Relaxed structures from a DFT study of the Σ31 (7-32)[11-2] symmetric tilt grain boundary in bcc Nb

They can include metastable forms and reference structures, such as a clean host or a free molecule. Learned potentials proposed many of the starting structures, and made any amorphous part.

One form of the boundary (Nb58), relaxed in r2SCAN:
{"group": "P2_1/c", "cell": {"a": 8.092, "b": 24.679, "c": 5.478, "beta": 104.25}, "sites": [["Nb", "2c", 0, 0, 0.5], ["Nb", "4e", 0.0224, 0.2223, 0.5878], ["Nb", "4e", 0.0643, 0.6682, 0.382], ["Nb", "4e", 0.0803, 0.0526, 0.9822], ["Nb", "4e", 0.1408, 0.6161, 0.8596], ["Nb", "4e", 0.1575, 0.1066, 0.4711], ["Nb", "4e", 0.2235, 0.5656, 0.3491], ["Nb", "4e", 0.237, 0.1609, 0.952], ["Nb", "4e", 0.3024, 0.7257, 0.7459], ["Nb", "4e", 0.3026, 0.5141, 0.8354], ["Nb", "4e", 0.3298, 0.2187, 0.4399], ["Nb", "4e", 0.3843, 0.0357, 0.8196], ["Nb", "4e", 0.3852, 0.6762, 0.2415], ["Nb", "4e", 0.4593, 0.0854, 0.305], ["Nb", "4e", 0.4615, 0.6315, 0.7188]]}

One form of the boundary (Nb60), relaxed in r2SCAN:
60
Lattice="8.0917 0 0 1.3486 5.3095 0 0 0 25.5018" pbc="T T T"
Nb 6.384 4.422 0.171
Nb 9.094 5.27 0.609
Nb 2.384 0.788 1.109
Nb 5.055 1.662 1.478
Nb 7.75 2.543 1.843
Nb 2.432 3.361 2.34
Nb 5.091 4.249 2.829
Nb 7.736 5.14 3.074
Nb 1.087 0.577 3.487
Nb 3.758 1.493 4.177
Nb 6.409 2.367 4.356
Nb 1.102 3.106 4.573
Nb 3.659 4.075 5.608
Nb 6.334 4.862 5.699
Nb 7.819 0.414 5.787
Nb 8.493 3.069 6.984
Nb 5.659 2.208 7.071
Nb 2.985 1.42 7.163
Nb 0.427 0.451 8.198
Nb 7.083 5.022 8.415
Nb 4.432 4.147 8.594
Nb 1.761 3.232 9.284
Nb 7.062 2.485 9.697
Nb 4.417 1.595 9.941
Nb 1.757 0.706 10.43
Nb 8.424 5.198 10.927
Nb 5.729 4.317 11.293
Nb 3.058 3.443 11.661
Nb 8.42 2.616 12.161
Nb 5.71 1.767 12.6
Nb 3.056 0.888 12.922
Nb 0.346 0.039 13.36
Nb 7.056 4.521 13.86
Nb 4.385 3.648 14.229
Nb 1.69 2.766 14.594
Nb 7.009 1.949 15.091
Nb 4.349 1.06 15.58
Nb 1.704 0.17 15.825
Nb 8.353 4.733 16.238
Nb 5.682 3.817 16.928
Nb 3.032 2.943 17.107
Nb 8.339 2.204 17.323
Nb 5.781 1.235 18.359
Nb 3.107 0.447 18.45
Nb 1.621 4.895 18.538
Nb 0.947 2.24 19.735
Nb 3.781 3.102 19.822
Nb 6.456 3.889 19.913
Nb 9.013 4.858 20.949
Nb 2.357 0.288 21.166
Nb 5.008 1.162 21.344
Nb 7.679 2.078 22.034
Nb 2.378 2.825 22.448
Nb 5.024 3.715 22.692
Nb 7.683 4.603 23.181
Nb 1.016 0.112 23.678
Nb 3.711 0.993 24.043
Nb 6.382 1.867 24.412
Nb 1.021 2.694 24.912
Nb 3.73 3.542 25.35

One form of the boundary (Nb120), relaxed in r2SCAN:
120
Lattice="8.0917 0 0 2.6972 10.619 0 0 0 25.5142" pbc="T T T"
Nb 6.218 0.284 0.142
Nb 7.555 5.605 0.059
Nb 2.123 6.446 0.322
Nb 0.794 1.202 0.423
Nb 3.451 2.025 0.908
Nb 4.796 7.342 0.877
Nb 7.552 8.134 1.325
Nb 6.212 2.863 1.412
Nb 8.905 3.734 1.694
Nb 10.235 9.039 1.701
Nb 3.486 4.583 2.104
Nb 4.823 9.913 2.089
Nb 4.854 0.121 2.587
Nb 6.214 5.435 2.612
Nb 7.566 1.018 3.03
Nb 8.925 6.28 2.979
Nb 3.495 7.166 3.346
Nb 2.169 1.879 3.362
Nb 6.195 7.992 3.8
Nb 4.89 2.712 3.86
Nb 7.57 3.561 4.338
Nb 8.943 8.852 4.259
Nb 2.149 4.441 4.61
Nb 3.491 9.756 4.645
Nb 6.185 10.553 5.005
Nb 4.856 5.26 5.059
Nb 6.225 0.84 5.507
Nb 7.572 6.069 5.525
Nb 0.76 1.724 5.918
Nb 2.157 7.002 5.914
Nb 3.411 2.537 6.206
Nb 4.803 7.849 6.273
Nb 7.611 8.55 6.694
Nb 6.195 3.258 7.059
Nb 8.957 4.247 7.343
Nb 10.277 9.69 7.394
Nb 3.508 5.17 7.477
Nb 4.804 10.438 7.533
Nb 4.826 0.392 7.728
Nb 6.316 5.825 7.86
Nb 8.991 6.788 8.598
Nb 3.514 7.647 8.804
Nb 0.826 1.975 8.942
Nb 3.544 2.758 8.86
Nb 6.308 8.275 8.967
Nb 6.297 1.311 9.545
Nb 3.411 0.298 10.147
Nb 4.916 5.549 10.108
Nb 2.07 4.803 10.175
Nb 3.393 10.087 10.24
Nb 7.484 4.05 10.301
Nb 8.777 9.214 10.374
Nb 4.713 3.058 11.27
Nb 5.83 8.336 11.425
Nb 1.923 2.277 11.568
Nb 3.092 7.501 11.592
Nb 8.541 6.712 11.722
Nb 7.393 1.4 11.934
Nb 4.694 0.521 12.444
Nb 5.961 5.797 12.523
Nb 3.234 5.014 12.816
Nb 4.571 10.335 12.899
Nb 8.666 4.173 13.079
Nb 9.995 9.417 13.181
Nb 5.993 3.277 13.634
Nb 7.338 8.594 13.665
Nb 3.237 2.486 14.082
Nb 4.577 7.756 14.17
Nb 0.554 1.58 14.458
Nb 1.884 6.885 14.451
Nb 5.965 0.706 14.846
Nb 7.303 6.036 14.861
Nb 5.935 10.498 15.344
Nb 4.575 5.184 15.369
Nb 1.864 4.339 15.736
Nb 3.223 9.601 15.787
Nb 7.294 3.453 16.103
Nb 8.62 8.74 16.119
Nb 4.594 2.627 16.558
Nb 5.899 7.907 16.618
Nb 1.846 1.767 17.016
Nb 3.219 7.058 17.096
Nb 7.298 0.863 17.402
Nb 8.64 6.178 17.367
Nb 4.604 0.066 17.763
Nb 5.932 5.359 17.816
Nb 3.217 4.55 18.282
Nb 4.564 9.779 18.264
Nb 8.632 3.617 18.671
Nb 10.029 8.895 18.675
Nb 5.986 2.77 19.031
Nb 7.378 8.082 18.963
Nb 3.178 2.07 19.451
Nb 4.594 7.361 19.816
Nb 1.832 6.372 20.1
Nb 0.512 0.929 20.151
Nb 7.281 5.449 20.234
Nb 5.985 0.181 20.29
Nb 5.963 10.227 20.486
Nb 4.473 4.794 20.617
Nb 1.798 3.831 21.355
Nb 7.275 2.972 21.561
Nb 7.245 7.861 21.617
Nb 4.481 2.344 21.724
Nb 9.963 8.644 21.699
Nb 4.492 9.308 22.303
Nb 5.873 5.07 22.865
Nb 8.718 5.816 22.933
Nb 7.378 10.321 22.904
Nb 7.396 0.532 22.997
Nb 2.012 1.405 23.131
Nb 3.305 6.569 23.058
Nb 6.076 7.561 24.027
Nb 4.959 2.283 24.182
Nb 7.697 3.118 24.349
Nb 8.866 8.342 24.325
Nb 2.248 3.907 24.479
Nb 3.396 9.219 24.691
Nb 6.095 10.098 25.201
Nb 4.828 4.822 25.28

One form of the boundary (Nb60), relaxed in r2SCAN:
60
Lattice="8.0917 0 0 1.3486 5.3095 0 0 0 25.5044" pbc="T T T"
Nb 8.802 4.147 0.204
Nb 3.393 5.031 0.518
Nb 4.82 0.561 0.962
Nb 7.496 1.402 1.467
Nb 2.034 2.282 1.782
Nb 4.783 3.081 2.133
Nb 7.497 3.969 2.911
Nb 2.035 4.783 3.128
Nb 3.447 0.262 3.242
Nb 6.33 1.335 3.972
Nb 0.868 1.989 4.458
Nb 3.565 2.742 4.498
Nb 4.748 0.274 5.624
Nb 8.876 4.385 5.945
Nb 3.425 5.175 5.884
Nb 6.068 3.066 6.486
Nb 3.224 2.494 7.129
Nb 0.603 1.719 7.458
Nb 6.067 0.77 7.894
Nb 4.688 5.206 8.363
Nb 1.997 4.428 8.73
Nb 7.43 3.534 9.068
Nb 4.718 2.675 9.546
Nb 2.01 1.857 10.015
Nb 7.426 0.978 10.362
Nb 4.7 0.102 10.777
Nb 3.344 4.574 11.273
Nb 8.755 3.716 11.652
Nb 6.05 2.839 12.01
Nb 3.304 2.005 12.517
Nb 0.638 1.163 12.957
Nb 6.047 0.279 13.27
Nb 4.62 4.748 13.714
Nb 1.944 3.907 14.22
Nb 7.406 3.028 14.534
Nb 4.658 2.229 14.885
Nb 1.943 1.34 15.663
Nb 7.405 0.527 15.88
Nb 5.993 5.047 15.995
Nb 3.11 3.974 16.724
Nb 8.572 3.321 17.21
Nb 5.875 2.568 17.251
Nb 4.692 5.035 18.376
Nb 6.015 0.135 18.636
Nb 0.564 0.925 18.697
Nb 3.372 2.243 19.238
Nb 6.217 2.816 19.881
Nb 8.837 3.59 20.21
Nb 3.373 4.54 20.646
Nb 4.753 0.104 21.115
Nb 7.443 0.882 21.482
Nb 2.01 1.776 21.82
Nb 4.722 2.634 22.298
Nb 7.43 3.453 22.768
Nb 2.014 4.332 23.115
Nb 4.74 5.208 23.529
Nb 6.096 0.735 24.025
Nb 0.686 1.594 24.404
Nb 3.391 2.471 24.762
Nb 6.136 3.305 25.269

One form of the boundary (Nb60), relaxed in r2SCAN:
60
Lattice="8.0917 0 0 1.3486 5.3095 0 0 0 25.5021" pbc="T T T"
Nb 3.01 4.522 0.185
Nb 4.392 0.039 0.685
Nb 7.102 0.888 1.123
Nb 1.664 1.767 1.446
Nb 4.374 2.615 1.884
Nb 7.104 3.443 2.384
Nb 1.684 4.316 2.753
Nb 4.379 5.197 3.118
Nb 5.804 0.706 3.615
Nb 8.463 1.594 4.104
Nb 3.017 2.484 4.349
Nb 5.808 3.231 4.762
Nb 8.479 4.146 5.452
Nb 3.038 5.02 5.63
Nb 4.474 0.45 5.847
Nb 7.031 1.419 6.884
Nb 1.615 2.206 6.974
Nb 4.448 3.066 7.062
Nb 3.774 0.412 8.259
Nb 2.29 4.861 8.346
Nb 7.706 4.073 8.437
Nb 5.148 3.104 9.473
Nb 2.364 2.365 9.69
Nb 7.805 1.492 9.869
Nb 5.134 0.576 10.558
Nb 3.691 5.139 10.972
Nb 9.137 4.249 11.216
Nb 6.478 3.36 11.706
Nb 3.704 2.543 12.202
Nb 1.01 1.662 12.568
Nb 6.43 0.788 12.936
Nb 5.048 5.27 13.436
Nb 2.339 4.422 13.875
Nb 7.776 3.543 14.197
Nb 5.067 2.694 14.635
Nb 2.336 1.867 15.135
Nb 7.756 0.993 15.504
Nb 5.062 0.112 15.869
Nb 3.637 4.604 16.366
Nb 0.977 3.715 16.855
Nb 6.424 2.826 17.1
Nb 3.632 2.079 17.513
Nb 0.961 1.163 18.203
Nb 6.402 0.289 18.381
Nb 4.966 4.86 18.598
Nb 2.409 3.891 19.635
Nb 7.825 3.104 19.725
Nb 4.992 2.243 19.813
Nb 5.666 4.898 21.01
Nb 7.151 0.449 21.097
Nb 1.735 1.236 21.188
Nb 4.292 2.205 22.224
Nb 7.077 2.944 22.441
Nb 1.635 3.818 22.62
Nb 4.307 4.734 23.31
Nb 5.749 0.171 23.723
Nb 0.303 1.061 23.967
Nb 2.962 1.949 24.457
Nb 5.736 2.767 24.953
Nb 8.431 3.648 25.319

The cleaved cell (Nb58), relaxed in r2SCAN:
58
Lattice="8.0917 0 0 1.3486 5.3095 0 0 0 37.6786" pbc="T T F"
Nb 7.1 2.676 7.12
Nb 4.55 1.932 7.352
Nb 1.823 1.154 7.779
Nb 7.134 0.205 8.081
Nb 5.752 4.625 8.491
Nb 3.094 3.793 8.843
Nb 8.435 2.897 9.338
Nb 5.745 2.066 9.775
Nb 3.066 1.187 10.131
Nb 0.397 0.327 10.529
Nb 7.123 4.787 11.038
Nb 4.402 3.928 11.407
Nb 1.688 3.057 11.821
Nb 7.049 2.203 12.3
Nb 4.364 1.337 12.649
Nb 1.681 0.452 13.03
Nb 8.401 4.923 13.537
Nb 5.725 4.059 13.949
Nb 3.048 3.159 14.306
Nb 8.37 2.336 14.78
Nb 5.707 1.443 15.293
Nb 3.066 0.545 15.535
Nb 1.625 5.101 15.913
Nb 7.047 4.184 16.63
Nb 4.383 3.312 16.818
Nb 1.599 2.567 17.024
Nb 7.138 1.581 18.061
Nb 4.465 0.81 18.161
Nb 2.969 5.257 18.239
Nb 2.283 2.601 19.44
Nb 5.129 3.46 19.521
Nb 7.798 4.233 19.626
Nb 2.256 5.218 20.65
Nb 3.692 0.651 20.86
Nb 6.355 1.525 21.051
Nb 0.933 2.439 21.764
Nb 3.721 3.194 22.143
Nb 6.361 4.092 22.387
Nb 9.025 4.983 22.896
Nb 2.353 0.497 23.372
Nb 5.029 1.395 23.73
Nb 7.705 2.259 24.141
Nb 2.333 3.098 24.649
Nb 5.015 3.982 25.03
Nb 7.7 4.846 25.378
Nb 0.989 0.391 25.857
Nb 3.703 1.261 26.271
Nb 6.423 2.119 26.64
Nb 1.045 2.969 27.15
Nb 3.714 3.828 27.547
Nb 6.393 4.706 27.903
Nb 7.733 0.228 28.341
Nb 2.391 1.124 28.835
Nb 5.05 1.955 29.188
Nb 7.78 2.843 29.597
Nb 2.469 3.794 29.899
Nb 5.196 4.573 30.326
Nb 6.396 0.006 30.559

The cleaved cell (Nb58), relaxed in r2SCAN:
58
Lattice="8.0917 0 0 1.3486 5.3095 0 0 0 37.6786" pbc="T T F"
Nb 4.4 1.775 6.98
Nb 1.872 1.07 7.244
Nb 7.261 0.287 7.699
Nb 5.816 4.636 7.951
Nb 3.081 3.749 8.36
Nb 8.515 2.939 8.759
Nb 5.763 2.037 9.21
Nb 3.078 1.191 9.65
Nb 0.4 0.334 10.042
Nb 7.169 4.779 10.429
Nb 4.456 3.915 10.878
Nb 1.732 3.075 11.305
Nb 7.092 2.219 11.764
Nb 4.404 1.332 12.125
Nb 1.709 0.481 12.504
Nb 8.423 4.94 13.005
Nb 5.761 4.068 13.403
Nb 3.08 3.186 13.766
Nb 8.402 2.358 14.26
Nb 5.74 1.47 14.755
Nb 3.1 0.566 15.01
Nb 1.66 5.124 15.391
Nb 7.082 4.21 16.082
Nb 4.422 3.328 16.289
Nb 1.639 2.589 16.496
Nb 7.18 1.61 17.515
Nb 4.511 0.83 17.625
Nb 3.021 5.272 17.708
Nb 2.339 2.622 18.91
Nb 5.193 3.484 18.991
Nb 7.873 4.267 19.073
Nb 2.33 5.246 20.123
Nb 3.766 0.682 20.326
Nb 6.432 1.558 20.513
Nb 1.008 2.472 21.233
Nb 3.798 3.224 21.607
Nb 6.436 4.123 21.856
Nb 9.104 5.016 22.367
Nb 2.43 0.521 22.846
Nb 5.112 1.419 23.191
Nb 7.789 2.286 23.593
Nb 2.42 3.132 24.115
Nb 5.104 3.999 24.491
Nb 7.79 4.864 24.857
Nb 1.076 0.428 25.355
Nb 3.774 1.281 25.717
Nb 6.489 2.161 26.121
Nb 1.095 3.003 26.612
Nb 3.794 3.826 26.988
Nb 6.499 4.73 27.401
Nb 7.799 0.233 27.801
Nb 2.419 1.124 28.287
Nb 5.175 1.982 28.599
Nb 7.994 2.838 29.117
Nb 2.579 3.817 29.467
Nb 5.325 4.54 29.854
Nb 6.557 0.189 30.073
Nb 3.646 1.733 30.698
